Relaxed structures from a DFT study of the etch step (*Ge)2(*SiF)GeF + H(g) → (*Ge)(*SiF)GeHF + *Ge• (H• breaking the Ge-Ge back bond) on Si0.5Ge0.5(100)-(2×1), with one F on each dimer atom

They can include metastable forms and reference structures, such as a clean host or a free molecule. Learned potentials proposed many of the starting structures, and made any amorphous part.

A slab (F8Ge28H17Si28, net moment 1 μB), relaxed in r2SCAN+rVV10 with the first 32 atoms held:
81
Lattice="11.0667 0 0 0 11.0667 0 0 0 25" pbc="T T F"
H 3.598 0.842 6.015
H 9.121 0.841 6.005
H 4.704 1.916 6.021
H 10.257 1.954 6.036
H 0.807 3.582 6.037
H 6.372 3.599 6.016
H 1.93 4.685 6.029
H 7.483 4.721 6.046
H 9.133 6.326 6.044
H 3.584 6.371 6
H 4.724 7.489 6.036
H 10.237 7.505 6.044
H 0.831 9.102 6.049
H 6.342 9.119 6.042
H 1.928 10.234 6.016
H 7.467 10.225 6.018
Ge 2.767 0 6.959
Ge 8.3 0 6.959
Si 0 2.767 6.959
Ge 5.533 2.767 6.959
Ge 2.767 5.533 6.959
Si 8.3 5.533 6.959
Si 0 8.3 6.959
Si 5.533 8.3 6.959
Si 1.383 1.383 8.343
Ge 6.917 1.383 8.343
Si 4.15 4.15 8.343
Ge 9.683 4.15 8.343
Si 1.383 6.917 8.343
Si 6.917 6.917 8.343
Ge 4.15 9.683 8.343
Ge 9.683 9.683 8.343
Si 2.728 2.807 9.672
Si 0.048 5.514 9.699
Ge 5.534 5.528 9.723
Ge 2.753 8.28 9.735
Si 8.259 8.312 9.692
Si 5.546 11.05 9.713
Ge 11.055 0.043 9.772
Ge 8.33 2.743 9.782
Ge 4.124 1.383 11.002
Ge 9.666 6.903 10.987
Si 1.367 4.123 11.118
Si 6.944 4.158 11.074
Si 1.4 9.695 11.06
Si 9.691 1.403 11.235
Ge 4.16 6.917 11.206
Ge 6.901 9.684 11.168
Ge 5.539 2.783 12.39
Si 8.288 5.547 12.371
Ge 0.015 8.295 12.377
Si 2.763 11.053 12.371
Si 0.032 2.767 12.553
Ge 2.738 5.475 12.586
Si 5.537 8.305 12.611
Ge 8.308 0.015 12.656
Si 1.422 1.296 13.814
Ge 9.652 4.22 13.844
Si 6.966 6.855 13.834
Si 4.113 9.767 13.82
Ge 1.313 6.933 13.945
Si 9.784 9.622 13.867
Ge 4.222 4.093 13.968
Ge 7.212 1.032 14.647
Ge 3.27 2.158 15.093
Si 6.047 5.103 15.113
Si 10.538 6.017 15.145
Ge 8.818 7.78 15.062
Ge 2.258 8.884 15.068
Si 0.48 10.602 15.065
Si 4.969 0.389 15.215
Ge 7.778 3.358 15.166
H 8.038 0.304 15.746
F 5.695 5.539 16.603
F 10.888 5.609 16.641
F 0.101 11.027 16.554
F 2.765 2.556 16.713
F 8.319 8.241 16.668
F 2.723 8.501 16.703
F 5.017 10.959 16.732
F 8.323 3.316 16.828

A slab (F8Ge28H17Si28), relaxed in r2SCAN+rVV10 with the first 32 atoms held:
81
Lattice="11.0667 0 0 0 11.0667 0 0 0 25" pbc="T T F"
H 3.598 0.842 6.015
H 9.121 0.841 6.005
H 4.704 1.916 6.021
H 10.257 1.954 6.036
H 0.807 3.582 6.037
H 6.372 3.599 6.016
H 1.93 4.685 6.029
H 7.483 4.721 6.046
H 9.133 6.326 6.044
H 3.584 6.371 6
H 4.724 7.489 6.036
H 10.237 7.505 6.044
H 0.831 9.102 6.049
H 6.342 9.119 6.042
H 1.928 10.234 6.016
H 7.467 10.225 6.018
Ge 2.767 0 6.959
Ge 8.3 0 6.959
Si 0 2.767 6.959
Ge 5.533 2.767 6.959
Ge 2.767 5.533 6.959
Si 8.3 5.533 6.959
Si 0 8.3 6.959
Si 5.533 8.3 6.959
Si 1.383 1.383 8.343
Ge 6.917 1.383 8.343
Si 4.15 4.15 8.343
Ge 9.683 4.15 8.343
Si 1.383 6.917 8.343
Si 6.917 6.917 8.343
Ge 4.15 9.683 8.343
Ge 9.683 9.683 8.343
Si 2.736 2.802 9.656
Si 0.035 5.521 9.7
Ge 5.543 5.525 9.725
Ge 2.752 8.279 9.74
Si 8.258 8.303 9.693
Si 5.547 11.052 9.72
Ge 11.064 0.043 9.763
Ge 8.326 2.743 9.786
Ge 4.115 1.389 10.997
Ge 9.641 6.884 11.018
Si 1.379 4.133 11.081
Si 6.926 4.143 11.084
Si 1.388 9.692 11.063
Si 9.71 1.404 11.219
Ge 4.172 6.92 11.206
Ge 6.911 9.678 11.171
Ge 5.513 2.783 12.411
Si 8.269 5.498 12.416
Ge 11.039 8.326 12.39
Si 2.771 11.042 12.364
Si 0.084 2.759 12.51
Ge 8.336 0.019 12.645
Ge 2.711 5.498 12.564
Si 5.556 8.291 12.626
Si 1.429 1.286 13.796
Ge 9.858 4.327 13.779
Si 4.122 9.759 13.821
Ge 4.16 4.124 13.948
Si 6.96 6.819 13.872
Ge 1.336 6.991 13.918
Si 9.763 9.646 13.927
Ge 6.79 1.405 13.97
Si 4.978 0.419 15.122
Ge 3.247 2.166 15.09
Si 10.614 6.089 15.144
Ge 8.821 7.765 15.081
Ge 2.271 8.915 15.069
Si 0.488 10.624 15.081
H 8.914 3.563 15.157
Si 5.891 5.18 15.186
Ge 7.333 3.206 15.55
F 0.122 0.012 16.565
F 10.935 5.605 16.628
F 5.403 5.762 16.586
F 5.338 11.036 16.606
F 2.712 2.553 16.703
F 8.331 8.174 16.705
F 2.714 8.514 16.706
F 7.115 2.667 17.191

A slab (F8Ge28H17Si28, net moment 1 μB), relaxed in r2SCAN+rVV10 with the first 32 atoms held:
81
Lattice="11.0667 0 0 0 11.0667 0 0 0 25" pbc="T T F"
H 3.598 0.842 6.015
H 9.121 0.841 6.005
H 4.704 1.916 6.021
H 10.257 1.954 6.036
H 0.807 3.582 6.037
H 6.372 3.599 6.016
H 1.93 4.685 6.029
H 7.483 4.721 6.046
H 9.133 6.326 6.044
H 3.584 6.371 6
H 4.724 7.489 6.036
H 10.237 7.505 6.044
H 0.831 9.102 6.049
H 6.342 9.119 6.042
H 1.928 10.234 6.016
H 7.467 10.225 6.018
Ge 2.767 0 6.959
Ge 8.3 0 6.959
Si 0 2.767 6.959
Ge 5.533 2.767 6.959
Ge 2.767 5.533 6.959
Si 8.3 5.533 6.959
Si 0 8.3 6.959
Si 5.533 8.3 6.959
Si 1.383 1.383 8.343
Ge 6.917 1.383 8.343
Si 4.15 4.15 8.343
Ge 9.683 4.15 8.343
Si 1.383 6.917 8.343
Si 6.917 6.917 8.343
Ge 4.15 9.683 8.343
Ge 9.683 9.683 8.343
Si 2.742 2.797 9.666
Si 0.04 5.52 9.702
Ge 5.535 5.528 9.718
Ge 2.75 8.28 9.74
Si 8.255 8.313 9.696
Si 5.546 11.053 9.723
Ge -0.001 0.037 9.761
Ge 8.328 2.739 9.785
Ge 4.129 1.392 11.014
Ge 9.65 6.899 11.006
Si 1.38 4.128 11.088
Si 6.925 4.152 11.064
Si 1.39 9.691 11.068
Si 9.715 1.397 11.215
Ge 4.164 6.917 11.203
Ge 6.912 9.691 11.186
Ge 5.542 2.792 12.419
Si 8.271 5.505 12.381
Ge 11.041 8.322 12.398
Si 2.77 11.044 12.371
Si 0.066 2.758 12.516
Ge 2.707 5.497 12.571
Si 5.55 8.287 12.619
Ge 8.345 0.034 12.67
Si 1.416 1.281 13.805
Ge 9.722 4.225 13.776
Si 6.967 6.814 13.847
Si 4.106 9.735 13.821
Ge 4.161 4.113 13.945
Ge 1.285 6.94 13.937
Si 9.755 9.627 13.942
Ge 6.852 1.486 14.014
Si 5.002 0.413 15.089
Ge 3.251 2.149 15.084
Ge 8.812 7.734 15.09
Ge 2.251 8.874 15.077
Si 0.487 10.603 15.087
Si 5.89 5.196 15.186
Si 10.541 5.981 15.151
Ge 7.142 3.191 15.799
F 8.795 3.495 16.323
F 5.336 5.872 16.523
F 10.928 5.583 16.639
F 0.144 11.044 16.581
F 5.355 11.053 16.587
F 2.788 2.53 16.723
F 8.305 8.146 16.709
F 2.716 8.504 16.716
H 6.511 2.612 17.074

A slab (F8Ge28H17Si28, net moment 1 μB), relaxed in r2SCAN+rVV10 with the first 32 atoms held:
81
Lattice="11.0667 0 0 0 11.0667 0 0 0 25" pbc="T T F"
H 3.598 0.842 6.015
H 9.121 0.841 6.005
H 4.704 1.916 6.021
H 10.257 1.954 6.036
H 0.807 3.582 6.037
H 6.372 3.599 6.016
H 1.93 4.685 6.029
H 7.483 4.721 6.046
H 9.133 6.326 6.044
H 3.584 6.371 6
H 4.724 7.489 6.036
H 10.237 7.505 6.044
H 0.831 9.102 6.049
H 6.342 9.119 6.042
H 1.928 10.234 6.016
H 7.467 10.225 6.018
Ge 2.767 0 6.959
Ge 8.3 0 6.959
Si 0 2.767 6.959
Ge 5.533 2.767 6.959
Ge 2.767 5.533 6.959
Si 8.3 5.533 6.959
Si 0 8.3 6.959
Si 5.533 8.3 6.959
Si 1.383 1.383 8.343
Ge 6.917 1.383 8.343
Si 4.15 4.15 8.343
Ge 9.683 4.15 8.343
Si 1.383 6.917 8.343
Si 6.917 6.917 8.343
Ge 4.15 9.683 8.343
Ge 9.683 9.683 8.343
Si 2.737 2.799 9.671
Si 0.044 5.518 9.702
Ge 5.536 5.528 9.72
Ge 2.751 8.278 9.741
Si 8.257 8.309 9.694
Si 5.544 11.057 9.719
Ge 0.002 0.036 9.761
Ge 8.328 2.741 9.785
Ge 4.126 1.393 11.013
Ge 9.657 6.898 11.001
Si 1.378 4.131 11.102
Si 6.922 4.149 11.069
Si 1.396 9.693 11.069
Si 9.72 1.4 11.21
Ge 4.162 6.918 11.206
Ge 6.911 9.69 11.169
Ge 5.539 2.784 12.425
Si 8.268 5.514 12.379
Ge 11.048 8.317 12.396
Si 2.769 11.05 12.374
Si 0.055 2.76 12.535
Ge 8.347 0.027 12.643
Ge 2.724 5.484 12.587
Si 5.541 8.309 12.608
Si 1.438 1.301 13.815
Ge 9.682 4.218 13.805
Si 6.97 6.852 13.824
Si 4.12 9.764 13.827
Ge 1.294 6.938 13.938
Si 9.768 9.644 13.925
Ge 6.871 1.464 13.993
Ge 4.187 4.112 13.974
Si 5.027 0.425 15.142
Ge 3.274 2.155 15.127
Si 10.522 6.005 15.147
Ge 8.808 7.767 15.075
Ge 2.26 8.885 15.075
Si 0.497 10.618 15.077
Si 5.951 5.212 15.159
Ge 7.252 3.223 15.686
F 5.45 5.835 16.54
H 8.449 3.205 16.637
F 10.863 5.589 16.647
F 5.377 10.93 16.587
F 0.133 11.054 16.569
F 2.698 2.537 16.724
F 5.918 2.612 16.722
F 8.302 8.168 16.695
F 2.709 8.508 16.715
